Relaxed structures: I4/mmm CaO2(001) on Fm-3m CaSe(100)

9 cells of CaO2(001) on 5 of CaSe(100), with [010] along [01-3]; the film is strained by −4.7% and −4.7% in the plane and +4.6% along its normal. The learned potential PET-MAD placed the film on the substrate, for up to three pairs of terminations. DFT then relaxed up to 6 Å on each side of the interface, with the rest of the substrate held and the rest of the film rigid, and the same atoms of each slab alone.

The interface (89 Ca, 108 O and 35 Se atoms), relaxed in r2SCAN+rVV10:
232
Lattice="4.1864 8.3727 0 -8.3727 4.1864 0 0 0 53.76" pbc="T T F"
Se -2.093 2.092 7.17
Se -6.279 6.279 7.17
Se -2.093 6.279 7.17
Se 2.094 6.279 7.17
Se -2.093 10.465 7.17
Ca -8.372 4.185 7.282
Ca -4.186 4.185 7.282
Ca 0.001 4.185 7.282
Ca -4.186 8.372 7.282
Ca 0.001 8.372 7.282
Ca -2.093 2.093 10.136
Ca -6.279 6.279 10.136
Ca -2.093 6.279 10.136
Ca 2.094 6.279 10.136
Ca -2.093 10.466 10.136
Se -4.188 4.186 10.177
Se -0.002 4.186 10.177
Se -4.188 8.372 10.177
Se -0.002 8.372 10.177
Se 4.185 8.372 10.177
Ca 0 0 13.115
Se -2.093 2.093 13.115
Ca -4.186 4.186 13.115
Ca 0 4.186 13.115
Se -6.279 6.279 13.115
Se -2.093 6.28 13.115
Se 2.093 6.279 13.115
Ca -4.186 8.373 13.115
Ca 0 8.373 13.115
Se -2.093 10.466 13.115
Se 0 0 16.075
Ca -2.093 2.093 16.075
Se -4.186 4.186 16.075
Se 0 4.186 16.075
Ca -6.279 6.279 16.075
Ca -2.093 6.28 16.075
Ca 2.093 6.279 16.075
Se -4.186 8.373 16.075
Se 0 8.373 16.075
Ca -2.093 10.466 16.075
Ca 0 0 19.035
Se -2.093 2.093 19.035
Ca -4.186 4.186 19.035
Ca 0 4.186 19.035
Se -6.279 6.279 19.035
Se -2.093 6.28 19.035
Se 2.093 6.279 19.035
Ca -4.186 8.373 19.035
Ca 0 8.373 19.035
Se -2.093 10.466 19.035
Se -0.002 0.002 21.991
Ca -2.099 2.095 21.996
Se -4.188 4.187 21.984
Se 0.001 4.184 21.988
Ca -6.274 6.278 21.995
Ca -2.094 6.277 21.997
Ca 2.086 6.283 21.98
Se -4.187 8.378 21.982
Se -0.005 8.374 21.999
Ca -2.091 10.471 21.997
Se -2.092 2.09 24.945
Ca -4.196 4.174 24.925
Ca -0.017 4.201 24.907
Se -2.096 6.274 24.945
Se 2.081 6.274 24.915
Ca -4.188 8.372 24.886
Ca 0.013 8.382 24.942
Ca 4.179 8.371 24.908
Se -6.26 6.292 24.954
Se -2.114 10.479 24.956
O -4.376 4.139 27.356
O 1.121 8.399 27.538
O -0.244 5.529 27.578
O -5.783 8.354 27.583
O -4.384 11.181 27.572
O -7.284 5.571 27.721
O -2.999 7.027 27.731
O -1.568 2.764 27.799
O -1.628 9.686 27.794
Ca 1.876 6.273 27.958
Ca -5.147 6.269 28.13
Ca -6.5 3.438 28.26
Ca -2.299 4.897 28.304
Ca -3.691 2.071 28.378
Ca -0.941 0.7 28.666
Ca 0.495 3.445 28.722
Ca -0.955 7.631 28.672
Ca -3.703 9.067 28.724
O -4.411 4.196 28.865
O -0.165 5.552 29.097
O 1.15 8.305 29.055
O -5.79 8.37 29.102
O -4.427 11.172 29.091
O -7.145 5.485 29.238
O -1.665 2.839 29.322
O -3.11 6.904 29.25
O -1.563 9.79 29.315
O -0.937 0.666 31.179
O -3.715 2.077 31.176
O -6.507 3.476 31.176
O 0.481 3.486 31.181
O -2.323 4.873 31.176
O -5.112 6.262 31.176
O 1.864 6.27 31.176
O -0.909 7.65 31.179
O -3.731 9.065 31.181
Ca -1.632 2.782 31.869
Ca -7.194 5.559 31.885
Ca -3.027 6.952 31.884
Ca -5.809 8.36 31.948
Ca -1.618 9.763 31.87
Ca -4.416 4.175 31.993
Ca -0.224 5.567 31.96
Ca 1.167 8.354 31.988
Ca -4.417 11.15 31.964
O -0.925 0.683 32.684
O -3.716 2.078 32.684
O -6.507 3.474 32.684
O 0.47 3.474 32.684
O -2.321 4.869 32.684
O -5.112 6.264 32.684
O 1.865 6.264 32.684
O -0.925 7.66 32.684
O -3.716 9.055 32.684
O -1.625 2.776 34.634
O -4.416 4.172 34.634
O -7.207 5.567 34.634
O -0.23 5.567 34.634
O -3.021 6.963 34.634
O -5.811 8.358 34.634
O 1.166 8.358 34.634
O -1.625 9.754 34.634
O -4.416 11.149 34.634
Ca -0.926 0.684 35.393
Ca -3.717 2.08 35.393
Ca -6.508 3.475 35.393
Ca 0.47 3.475 35.393
Ca -2.321 4.871 35.393
Ca -5.112 6.266 35.393
Ca 1.865 6.266 35.393
Ca -0.926 7.662 35.393
Ca -3.717 9.057 35.393
O -1.623 2.776 36.155
O -4.414 4.171 36.155
O -7.205 5.567 36.155
O -0.228 5.567 36.155
O -3.019 6.962 36.155
O -5.81 8.358 36.155
O 1.168 8.358 36.155
O -1.623 9.753 36.155
O -4.414 11.149 36.155
O -0.927 0.683 38.105
O -3.718 2.079 38.105
O -6.509 3.474 38.105
O 0.468 3.474 38.105
O -2.323 4.87 38.105
O -5.114 6.265 38.105
O 1.864 6.265 38.105
O -0.927 7.66 38.105
O -3.718 9.056 38.105
Ca -1.623 2.778 38.863
Ca -4.414 4.173 38.863
Ca -7.205 5.569 38.863
Ca -0.228 5.569 38.863
Ca -3.019 6.964 38.863
Ca -5.81 8.36 38.863
Ca 1.168 8.36 38.863
Ca -1.623 9.755 38.863
Ca -4.414 11.15 38.863
O -0.925 0.683 39.625
O -3.716 2.078 39.625
O -6.507 3.474 39.625
O 0.47 3.474 39.625
O -2.321 4.869 39.625
O -5.112 6.264 39.625
O 1.865 6.264 39.625
O -0.925 7.66 39.625
O -3.716 9.055 39.625
O -1.625 2.776 41.575
O -4.416 4.172 41.575
O -7.207 5.567 41.575
O -0.23 5.567 41.575
O -3.021 6.963 41.575
O -5.811 8.358 41.575
O 1.166 8.358 41.575
O -1.625 9.754 41.575
O -4.416 11.149 41.575
Ca -0.927 0.685 42.32
Ca -3.718 2.081 42.32
Ca -6.509 3.476 42.32
Ca 0.468 3.476 42.32
Ca -2.323 4.872 42.32
Ca -5.114 6.267 42.32
Ca 1.864 6.267 42.32
Ca -0.927 7.663 42.32
Ca -3.718 9.058 42.32
O -1.624 2.779 43.089
O -4.415 4.175 43.089
O -7.206 5.57 43.089
O -0.229 5.57 43.089
O -3.02 6.966 43.089
O -5.811 8.361 43.089
O 1.167 8.361 43.089
O -1.624 9.756 43.089
O -4.415 11.152 43.089
O -0.925 0.675 45.072
O -3.716 2.07 45.072
O -6.507 3.466 45.072
O 0.47 3.466 45.072
O -2.321 4.861 45.072
O -5.112 6.257 45.072
O 1.866 6.257 45.072
O -0.925 7.652 45.072
O -3.716 9.048 45.072
Ca -1.621 2.77 45.785
Ca -4.412 4.165 45.785
Ca -7.203 5.561 45.785
Ca -0.226 5.561 45.785
Ca -3.017 6.956 45.785
Ca -5.808 8.352 45.785
Ca 1.17 8.352 45.785
Ca -1.621 9.747 45.785
Ca -4.412 11.143 45.785
O -0.922 0.675 46.594
O -3.713 2.07 46.594
O -6.504 3.466 46.594
O 0.473 3.466 46.594
O -2.318 4.861 46.594
O -5.109 6.256 46.594
O 1.869 6.256 46.594
O -0.922 7.652 46.594
O -3.713 9.047 46.594

The strained slab of I4/mmm CaO2(001) alone (54 Ca and 108 O atoms), relaxed in r2SCAN+rVV10:
162
Lattice="4.1864 8.3727 0 -8.3727 4.1864 0 0 0 32" pbc="T T F"
O -1.626 2.774 6.567
O -4.417 4.17 6.568
O -7.207 5.565 6.569
O -0.231 5.564 6.566
O -3.023 6.96 6.567
O -5.813 8.355 6.568
O 1.165 8.355 6.566
O -1.626 9.751 6.565
O -4.417 11.147 6.566
Ca -0.928 0.68 7.366
Ca -3.719 2.076 7.363
Ca -6.51 3.471 7.364
Ca 0.467 3.471 7.366
Ca -2.324 4.867 7.365
Ca -5.115 6.262 7.37
Ca 1.863 6.262 7.364
Ca -0.928 7.658 7.362
Ca -3.719 9.053 7.364
O -1.627 2.773 8.081
O -4.417 4.168 8.082
O -7.208 5.564 8.083
O -0.231 5.565 8.081
O -3.02 6.96 8.082
O -5.812 8.356 8.082
O 1.164 8.355 8.08
O -1.626 9.75 8.08
O -4.417 11.146 8.081
O -0.929 0.684 10.051
O -3.72 2.08 10.05
O -6.511 3.476 10.05
O 0.466 3.475 10.05
O -2.325 4.871 10.05
O -5.116 6.266 10.051
O 1.862 6.266 10.05
O -0.929 7.662 10.05
O -3.72 9.057 10.05
Ca -1.627 2.777 10.796
Ca -4.418 4.173 10.796
Ca -7.209 5.568 10.797
Ca -0.231 5.569 10.796
Ca -3.022 6.964 10.795
Ca -5.813 8.36 10.797
Ca 1.164 8.359 10.796
Ca -1.627 9.755 10.794
Ca -4.418 11.15 10.796
O -0.929 0.684 11.556
O -3.72 2.079 11.556
O -6.511 3.475 11.556
O 0.466 3.475 11.556
O -2.324 4.87 11.556
O -5.115 6.266 11.556
O 1.862 6.266 11.556
O -0.929 7.661 11.556
O -3.72 9.057 11.556
O -1.628 2.778 13.506
O -4.419 4.173 13.506
O -7.21 5.569 13.506
O -0.233 5.569 13.506
O -3.024 6.964 13.506
O -5.815 8.36 13.506
O 1.162 8.36 13.506
O -1.628 9.755 13.506
O -4.419 11.15 13.506
Ca -0.929 0.686 14.265
Ca -3.72 2.081 14.265
Ca -6.511 3.477 14.265
Ca 0.466 3.477 14.265
Ca -2.325 4.872 14.265
Ca -5.115 6.268 14.265
Ca 1.862 6.268 14.265
Ca -0.929 7.663 14.265
Ca -3.72 9.059 14.265
O -1.627 2.777 15.027
O -4.418 4.173 15.027
O -7.208 5.568 15.027
O -0.231 5.568 15.027
O -3.022 6.963 15.027
O -5.813 8.359 15.027
O 1.164 8.359 15.027
O -1.627 9.754 15.027
O -4.418 11.15 15.027
O -0.931 0.685 16.977
O -3.722 2.08 16.977
O -6.513 3.475 16.977
O 0.465 3.475 16.977
O -2.326 4.871 16.977
O -5.117 6.266 16.977
O 1.86 6.266 16.977
O -0.931 7.662 16.977
O -3.722 9.057 16.977
Ca -1.627 2.779 17.736
Ca -4.418 4.174 17.736
Ca -7.209 5.57 17.736
Ca -0.231 5.57 17.736
Ca -3.022 6.965 17.736
Ca -5.813 8.361 17.736
Ca 1.164 8.361 17.736
Ca -1.627 9.756 17.736
Ca -4.418 11.152 17.736
O -0.929 0.684 18.498
O -3.72 2.079 18.498
O -6.511 3.475 18.498
O 0.466 3.475 18.498
O -2.324 4.87 18.498
O -5.115 6.266 18.498
O 1.862 6.266 18.498
O -0.929 7.661 18.498
O -3.72 9.057 18.498
O -1.628 2.778 20.448
O -4.419 4.173 20.448
O -7.21 5.569 20.448
O -0.233 5.569 20.448
O -3.024 6.964 20.448
O -5.815 8.36 20.448
O 1.162 8.36 20.448
O -1.628 9.755 20.448
O -4.419 11.15 20.448
Ca -0.931 0.687 21.192
Ca -3.721 2.082 21.192
Ca -6.512 3.478 21.192
Ca 0.465 3.478 21.192
Ca -2.326 4.873 21.192
Ca -5.117 6.269 21.192
Ca 1.86 6.269 21.192
Ca -0.93 7.664 21.192
Ca -3.721 9.059 21.192
O -1.628 2.78 21.962
O -4.419 4.176 21.962
O -7.21 5.571 21.962
O -0.232 5.571 21.962
O -3.023 6.967 21.962
O -5.814 8.362 21.962
O 1.163 8.362 21.962
O -1.628 9.758 21.962
O -4.419 11.153 21.962
O -0.929 0.676 23.944
O -3.72 2.072 23.944
O -6.51 3.467 23.944
O 0.467 3.467 23.944
O -2.324 4.862 23.944
O -5.115 6.258 23.944
O 1.862 6.258 23.944
O -0.929 7.653 23.944
O -3.72 9.049 23.944
Ca -1.625 2.771 24.658
Ca -4.415 4.167 24.658
Ca -7.206 5.562 24.658
Ca -0.229 5.562 24.658
Ca -3.02 6.958 24.658
Ca -5.811 8.353 24.658
Ca 1.166 8.353 24.658
Ca -1.625 9.748 24.658
Ca -4.415 11.144 24.658
O -0.925 0.676 25.466
O -3.716 2.071 25.466
O -6.507 3.467 25.466
O 0.47 3.467 25.466
O -2.321 4.862 25.466
O -5.112 6.258 25.466
O 1.865 6.258 25.466
O -0.925 7.653 25.466
O -3.716 9.049 25.466
